Relaxed structures: Fm-3m VN(100) on P21/c MoO2(010)

10 cells of VN(100) on 3 of MoO2(010), with [01-1] along [001]; the film is strained by −0.9% and −2.9% in the plane and +1.3% along its normal. The learned potential PET-MAD placed the film on the substrate, for up to three pairs of terminations. DFT then relaxed up to 6 Å on each side of the interface, with the rest of the substrate held and the rest of the film rigid, and the same atoms of each slab alone.

The interface (30 Mo, 60 N, 60 O and 60 V atoms), relaxed in r2SCAN+rVV10:
210
Lattice="2.8352 4.8711 0 -13.7662 4.8711 0 0 0 38.4" pbc="T T F"
O -13.605 4.881 6.852
O -8.071 4.881 6.852
O -2.537 4.881 6.852
O -6.389 2.703 7.146
O -0.855 2.703 7.146
O -9.087 7.574 7.146
Mo -0.628 1.095 8.199
Mo -8.861 5.966 8.199
Mo -3.327 5.966 8.199
Mo -7.501 3.765 8.295
Mo -1.967 3.765 8.295
Mo -10.199 8.637 8.295
O -2.299 1.939 9.064
O -9.241 4.236 9.129
O -3.707 4.236 9.129
O 1.826 4.236 9.129
O -10.531 6.81 9.064
O -4.997 6.81 9.064
O -5.081 1.832 9.521
O 0.453 1.832 9.521
O -7.78 6.703 9.521
O -11.867 4.432 9.593
O -6.333 4.432 9.593
O -0.8 4.432 9.593
Mo -3.473 1.383 10.615
Mo -11.706 6.254 10.615
Mo -6.172 6.254 10.615
Mo -4.78 3.479 10.675
Mo 0.754 3.479 10.675
Mo -7.478 8.35 10.675
O -10.13 5.311 11.556
O -4.597 5.311 11.556
O 0.937 5.311 11.556
O -3.148 3.035 11.669
O -11.38 7.906 11.669
O -5.846 7.906 11.669
O -12.81 5.456 11.976
O -7.276 5.456 11.976
O -1.742 5.456 11.976
O -6.026 2.874 12.063
O -0.492 2.874 12.063
O -8.725 7.745 12.063
Mo -0.669 1.039 13.017
Mo -8.901 5.91 13.017
Mo -3.368 5.91 13.017
Mo -7.563 3.832 13.093
Mo -2.03 3.832 13.093
Mo -10.262 8.703 13.093
O -2.203 2.002 13.997
O -10.448 6.855 14
O -4.912 6.853 14.032
O -9.216 4.256 14.124
O -3.659 4.284 14.138
O 1.852 4.268 14.077
O 0.471 1.803 14.404
O -5.088 1.855 14.417
O -0.787 4.454 14.49
O -7.792 6.689 14.456
O -11.883 4.4 14.571
O -6.337 4.42 14.557
Mo -3.446 1.42 15.404
Mo -11.666 6.262 15.439
Mo -4.768 3.477 15.539
Mo 0.773 3.454 15.453
Mo -6.153 6.256 15.462
Mo -7.491 8.328 15.549
O 0.929 5.33 16.359
O -10.111 5.301 16.464
O -11.37 7.915 16.492
O -3.102 3.029 16.582
O -4.583 5.289 16.564
O -5.837 7.89 16.596
O -0.454 2.919 16.826
O -7.262 5.492 16.949
O -1.721 5.491 16.854
O -5.976 2.868 17.015
O -12.768 5.548 16.974
O -8.68 7.789 17.138
Mo -0.735 1.033 17.728
Mo -7.65 3.818 17.925
Mo -1.953 3.836 17.877
Mo -8.976 5.872 17.874
Mo -3.358 5.887 17.859
Mo -10.38 8.734 17.97
O -10.516 6.897 18.816
O 1.48 4.406 18.872
O -9.307 4.275 19.029
O -1.112 2.304 19.076
O -3.457 4.116 19.076
O -4.309 7.126 19.115
V -10.458 7.849 20.399
N 1.371 2.546 20.939
N -1.185 4.153 20.891
V 0.995 4.441 20.928
N -7.529 4.545 20.932
N -6.2 6.915 20.905
N -8.65 8.402 20.95
N -0.048 0.144 20.977
N -2.652 1.635 20.967
V -0.835 2.237 21.027
N -5.145 3.083 20.994
V -3.248 3.665 20.998
V -9.448 4.005 21.004
V -7.182 2.564 21.076
N -3.67 5.567 21.142
N -10.006 5.99 21.147
V -5.601 5.016 21.237
V -11.958 5.488 21.201
V -1.674 6.064 21.186
V -8.067 6.495 21.217
V 1.27 2.699 22.918
V -1.187 3.954 22.887
V -2.525 1.712 22.975
V -4.991 3.112 23.006
V -7.65 4.436 23.005
V 2.651 4.893 22.975
V -6.085 7.058 22.992
V -8.571 8.448 23.009
N -0.592 2.059 23.098
N -6.963 2.588 23.15
N -3.105 3.606 23.091
N -9.547 4.094 23.102
N 0.703 4.594 23.068
N -5.661 5.038 23.15
N -11.992 5.531 23.124
V -3.678 5.509 23.131
N -1.674 5.998 23.098
N -8.046 6.476 23.136
N -10.532 7.946 23.059
V -10.042 6.107 23.184
N -0.179 0.123 25.138
N -2.579 1.672 25.144
N 1.291 2.669 25.11
N -4.991 3.043 25.147
N -1.168 4.004 25.108
N -7.638 4.583 25.148
N -6.061 6.932 25.142
N -8.679 8.488 25.137
V -3.069 3.676 25.246
N -3.687 5.572 25.204
N -10.017 5.958 25.211
V -10.572 7.884 25.179
V -0.536 2.055 25.271
V -6.94 2.729 25.262
V -9.579 3.903 25.264
V 0.655 4.629 25.272
V -5.669 4.926 25.258
V -12.053 5.603 25.29
V -1.676 5.923 25.282
V -8.04 6.582 25.27
V -0.141 0.164 27.231
V -2.611 1.625 27.231
N -0.667 2.113 27.231
N -7.024 2.6 27.231
V 1.276 2.6 27.231
V -5.081 3.087 27.231
N -3.137 3.574 27.231
N -9.494 4.061 27.231
V -1.193 4.061 27.231
V -7.55 4.548 27.231
N 0.75 4.548 27.231
N -5.607 5.035 27.231
N -11.964 5.522 27.231
V -3.663 5.522 27.231
V -10.02 6.01 27.231
N -1.72 6.01 27.231
N -8.076 6.497 27.231
V -6.133 6.984 27.231
N -10.546 7.958 27.231
V -8.603 8.445 27.231
N -0.137 0.161 29.276
N -2.607 1.623 29.276
N 1.281 2.597 29.276
N -5.077 3.084 29.276
N -1.189 4.058 29.276
N -7.546 4.545 29.276
N -3.659 5.52 29.276
N -10.016 6.007 29.276
N -6.129 6.981 29.276
N -8.598 8.442 29.276
V -0.664 2.11 29.417
V -7.022 2.598 29.417
V -3.134 3.572 29.417
V -9.491 4.059 29.417
V 0.753 4.546 29.417
V -5.604 5.033 29.417
V -11.961 5.52 29.417
V -1.717 6.007 29.417
V -8.074 6.494 29.417
V -10.543 7.956 29.417
V -0.147 0.165 31.221
V -2.617 1.626 31.221
V 1.271 2.6 31.221
V -5.086 3.087 31.221
V -1.199 4.062 31.221
V -7.556 4.549 31.221
V -3.669 5.523 31.221
V -10.026 6.01 31.221
V -6.138 6.984 31.221
V -8.608 8.446 31.221
N -0.669 2.113 31.489
N -7.026 2.6 31.489
N -3.138 3.575 31.489
N -9.495 4.062 31.489
N 0.749 4.549 31.489
N -5.608 5.036 31.489
N -11.965 5.523 31.489
N -1.721 6.01 31.489
N -8.078 6.497 31.489
N -10.548 7.959 31.489

The strained slab of Fm-3m VN(100) alone (60 N and 60 V atoms), relaxed in r2SCAN+rVV10:
120
Lattice="2.8352 4.8711 0 -13.7662 4.8711 0 0 0 24" pbc="T T F"
N -0.073 0.265 6.675
N -2.534 1.719 6.677
N 1.356 2.691 6.676
N -5.006 3.188 6.665
N -1.124 4.163 6.672
N -7.479 4.64 6.67
N -3.591 5.616 6.673
N -9.947 6.109 6.677
N -6.056 7.083 6.674
N -8.526 8.535 6.667
V -0.595 2.226 6.966
V -6.942 2.688 6.961
V -3.064 3.661 6.961
V -9.427 4.167 6.962
V 0.823 4.631 6.965
V -5.541 5.141 6.962
V -11.888 5.602 6.965
V -1.652 6.122 6.964
V -7.997 6.581 6.964
V -10.472 8.07 6.963
V -0.047 0.181 8.785
V -2.553 1.801 8.785
V 1.322 2.773 8.787
V -5.006 3.093 8.782
V -1.101 4.074 8.786
V -7.477 4.735 8.784
V -3.589 5.705 8.782
V -9.942 6.019 8.784
V -6.068 6.987 8.784
V -8.546 8.625 8.784
N -0.582 2.15 8.909
N -6.991 2.751 8.9
N -3.09 3.724 8.9
N -9.394 4.1 8.9
N 0.809 4.7 8.906
N -5.498 5.073 8.901
N -11.914 5.676 8.909
N -1.619 6.047 8.906
N -8.043 6.65 8.906
N -10.461 7.997 8.903
N -0.037 0.208 10.926
N -2.579 1.777 10.925
N 1.309 2.751 10.926
N -4.994 3.129 10.922
N -1.097 4.104 10.925
N -7.5 4.7 10.922
N -3.62 5.674 10.922
N -9.92 6.053 10.924
N -6.044 7.025 10.922
N -8.559 8.597 10.924
V -0.611 2.106 11.071
V -6.978 2.792 11.07
V -3.084 3.768 11.07
V -9.414 4.062 11.068
V 0.82 4.748 11.071
V -5.525 5.036 11.07
V -11.892 5.723 11.072
V -1.654 6.006 11.071
V -8.018 6.694 11.071
V -10.48 7.955 11.069
V -0.077 0.262 13.028
V -2.547 1.723 13.028
N -0.603 2.21 13.028
N -6.961 2.697 13.028
V 1.34 2.697 13.028
V -5.017 3.184 13.028
N -3.073 3.671 13.028
N -9.43 4.159 13.028
V -1.129 4.159 13.028
V -7.486 4.646 13.028
N 0.814 4.646 13.028
N -5.543 5.133 13.028
N -11.9 5.62 13.028
V -3.599 5.62 13.028
V -9.956 6.107 13.028
N -1.656 6.107 13.028
N -8.013 6.594 13.028
V -6.069 7.081 13.028
N -10.482 8.055 13.028
V -8.539 8.543 13.028
N -0.073 0.259 15.073
N -2.543 1.72 15.073
N 1.344 2.695 15.073
N -5.013 3.182 15.073
N -1.125 4.156 15.073
N -7.482 4.643 15.073
N -3.595 5.617 15.073
N -9.952 6.104 15.073
N -6.065 7.079 15.073
N -8.534 8.54 15.073
V -0.601 2.208 15.214
V -6.958 2.695 15.214
V -3.07 3.669 15.214
V -9.427 4.156 15.214
V 0.817 4.643 15.214
V -5.54 5.13 15.214
V -11.897 5.618 15.214
V -1.653 6.105 15.214
V -8.01 6.592 15.214
V -10.48 8.053 15.214
V -0.083 0.262 17.018
V -2.553 1.724 17.018
V 1.335 2.698 17.018
V -5.022 3.185 17.018
V -1.135 4.159 17.018
V -7.492 4.646 17.018
V -3.605 5.62 17.018
V -9.962 6.107 17.018
V -6.074 7.082 17.018
V -8.544 8.543 17.018
N -0.605 2.211 17.287
N -6.962 2.698 17.287
N -3.074 3.672 17.287
N -9.431 4.159 17.287
N 0.813 4.646 17.287
N -5.544 5.134 17.287
N -11.901 5.621 17.287
N -1.657 6.108 17.287
N -8.014 6.595 17.287
N -10.484 8.056 17.287
